Relaxed structures: Fm-3m Cu(100) on Pm-3m KZnF3(100)

5 cells of Cu(100) on 2 of KZnF3(100), with [031] along [011]; the film is strained by +1.1% and +1.1% in the plane and −1.6% along its normal. The learned potential PET-MAD placed the film on the substrate, for up to three pairs of terminations. DFT then relaxed up to 6 Å on each side of the interface, with the rest of the substrate held and the rest of the film rigid, and the same atoms of each slab alone.

The interface (Cu35F30K10Zn10), relaxed in r2SCAN+rVV10:
85
Lattice="4.0344 4.0344 0 -4.0344 4.0344 0 0 0 44.8" pbc="T T F"
F 2.012 2.016 7.066
F 2.012 6.05 7.066
K -0.003 4.032 7.234
K 4.032 4.032 7.234
F -0.003 2.014 9.102
Zn 2.014 2.017 9.059
F -2.021 4.034 9.102
F 2.014 4.034 9.102
F -0.003 6.049 9.102
Zn 2.014 6.051 9.059
F 2.016 2.016 11.088
K -0.002 4.03 11.124
F 2.016 6.05 11.088
K -0.002 8.065 11.124
Zn -2.017 2.017 13.104
F 0 2.017 13.104
Zn 2.017 2.017 13.104
F -2.017 4.034 13.104
F 2.017 4.034 13.104
F 0 6.052 13.104
K 0 0 15.121
F -2.017 2.017 15.121
F 2.017 2.017 15.121
K 0 4.034 15.121
Zn -2.017 2.017 17.139
F 0 2.017 17.139
Zn 2.017 2.017 17.139
F -2.017 4.034 17.139
F 2.017 4.034 17.139
F 0 6.052 17.139
K 0 0 19.156
F -2.017 2.017 19.156
F 2.017 2.017 19.156
K 0 4.034 19.156
Zn -2.017 2.018 21.184
F 0 2.006 21.155
Zn 2.017 2.018 21.164
F -2.006 4.035 21.155
F 2.006 4.035 21.157
F 0 6.063 21.157
K -4.033 4.033 23.108
K 0.002 4.035 23.109
F -2.016 2.02 23.209
F 2.015 2.018 23.178
F 0 2.368 25.123
F -2.365 4.037 25.122
F 2.363 4.037 25.118
F -0.001 5.708 25.118
Zn 2.017 2.02 25.184
Zn -2.018 2.019 25.274
Cu -0.359 2.777 27.346
Cu -2.774 3.678 27.347
Cu 2.773 4.396 27.346
Cu 0.359 5.298 27.347
Cu 2.018 2.019 27.626
Cu 0.354 1.184 29.125
Cu -2.017 2.02 29.055
Cu 1.18 3.681 29.125
Cu -1.18 4.392 29.126
Cu -0.355 6.893 29.125
Cu 2.017 2.02 30.838
Cu -0.403 2.811 30.873
Cu -2.809 3.635 30.873
Cu 2.808 4.441 30.872
Cu 0.403 5.264 30.872
Cu 0.403 1.214 32.614
Cu -2.017 2.02 32.614
Cu 1.21 3.634 32.614
Cu -1.21 4.441 32.614
Cu -0.403 6.862 32.614
Cu 2.017 2.021 34.338
Cu -0.403 2.827 34.338
Cu -2.824 3.634 34.338
Cu 2.824 4.441 34.338
Cu 0.403 5.248 34.338
Cu 0.402 1.212 36.091
Cu -2.019 2.018 36.091
Cu 1.209 3.632 36.091
Cu -1.212 4.439 36.091
Cu -0.405 6.86 36.091
Cu 2.016 2.017 37.781
Cu -0.405 2.824 37.781
Cu -2.825 3.631 37.781
Cu 2.823 4.438 37.781
Cu 0.402 5.245 37.781

The strained slab of Fm-3m Cu(100) alone (Cu35), relaxed in r2SCAN+rVV10:
35
Lattice="4.0344 4.0344 0 -4.0344 4.0344 0 0 0 24" pbc="T T F"
Cu 2.018 2.02 6.801
Cu -0.403 2.828 6.801
Cu -2.824 3.635 6.801
Cu 2.824 4.441 6.801
Cu 0.403 5.249 6.801
Cu 0.403 1.214 8.499
Cu -2.017 2.021 8.499
Cu 1.21 3.635 8.499
Cu -1.21 4.441 8.5
Cu -0.404 6.863 8.5
Cu 2.017 2.022 10.252
Cu -0.403 2.828 10.253
Cu -2.824 3.635 10.253
Cu 2.824 4.442 10.253
Cu 0.403 5.249 10.253
Cu 0.404 1.215 12.001
Cu -2.017 2.022 12.001
Cu 1.21 3.636 12.001
Cu -1.21 4.443 12.001
Cu -0.403 6.863 12.001
Cu 2.017 2.022 13.725
Cu -0.403 2.829 13.725
Cu -2.824 3.636 13.725
Cu 2.824 4.443 13.725
Cu 0.404 5.25 13.725
Cu 0.402 1.213 15.478
Cu -2.019 2.02 15.478
Cu 1.209 3.634 15.478
Cu -1.212 4.441 15.478
Cu -0.405 6.861 15.478
Cu 2.016 2.019 17.168
Cu -0.404 2.826 17.168
Cu -2.825 3.633 17.168
Cu 2.823 4.44 17.168
Cu 0.402 5.247 17.168

The interface (Cu35F30K10Zn10), relaxed in r2SCAN+rVV10:
85
Lattice="4.0344 4.0344 0 -4.0344 4.0344 0 0 0 44.8" pbc="T T F"
F -0.006 2.02 6.857
Zn 2.01 2.018 6.923
F -2.027 4.033 6.855
F 2.008 4.033 6.855
F -0.006 6.055 6.857
Zn 2.01 6.052 6.923
K -0.005 4.034 8.842
K 4.029 4.034 8.842
F 2.013 2.017 8.91
F 2.013 6.051 8.91
F -0.004 2.017 10.92
Zn 2.013 2.019 10.924
F -2.022 4.036 10.921
F 2.012 4.036 10.921
F -0.004 6.051 10.92
Zn 2.013 6.053 10.924
K 0 0 12.935
F -2.017 2.017 12.935
F 2.017 2.017 12.935
K 0 4.034 12.935
Zn -2.017 2.017 14.952
F 0 2.017 14.952
Zn 2.017 2.017 14.952
F -2.017 4.034 14.952
F 2.017 4.034 14.952
F 0 6.052 14.952
K 0 0 16.969
F -2.017 2.017 16.969
F 2.017 2.017 16.969
K 0 4.034 16.969
Zn -2.017 2.017 18.986
F 0 2.017 18.986
Zn 2.017 2.017 18.986
F -2.017 4.034 18.986
F 2.017 4.034 18.986
F 0 6.052 18.986
F 2.019 2.02 20.998
K -4.033 4.034 20.969
K 0.003 4.034 20.971
F 2.017 6.05 20.996
Zn -2.016 2.019 23.031
F -0.011 2.016 22.962
Zn 2.018 2.018 23.015
F -2.015 4.024 22.96
F 2.017 4.048 22.969
F 0.013 6.053 22.967
K -4.032 4.035 24.797
K 0 4.031 24.797
F -2.02 6.046 24.979
F -2.012 2.029 25.072
Cu -2.006 2.071 27.533
Cu 0.433 1.265 27.735
Cu 1.224 3.67 27.741
Cu -1.196 4.51 27.737
Cu -0.407 6.914 27.744
Cu 2.029 2.071 29.434
Cu -0.416 2.871 29.386
Cu -2.801 3.661 29.386
Cu 2.83 4.52 29.388
Cu 0.442 5.308 29.389
Cu 0.414 1.261 31.148
Cu 1.218 3.689 31.148
Cu -1.192 4.491 31.148
Cu -0.388 6.92 31.148
Cu -2.004 2.073 31.158
Cu 2.031 2.073 32.899
Cu -0.39 2.88 32.899
Cu -2.811 3.687 32.899
Cu 2.837 4.494 32.899
Cu 0.417 5.3 32.899
Cu 0.417 1.266 34.623
Cu -2.004 2.073 34.623
Cu 1.224 3.687 34.623
Cu -1.197 4.494 34.623
Cu -0.39 6.914 34.623
Cu 2.029 2.071 36.376
Cu -0.392 2.878 36.376
Cu -2.812 3.685 36.376
Cu 2.836 4.491 36.376
Cu 0.415 5.298 36.376
Cu 0.416 1.263 38.067
Cu -2.005 2.07 38.067
Cu 1.223 3.684 38.067
Cu -1.198 4.491 38.067
Cu -0.391 6.911 38.067
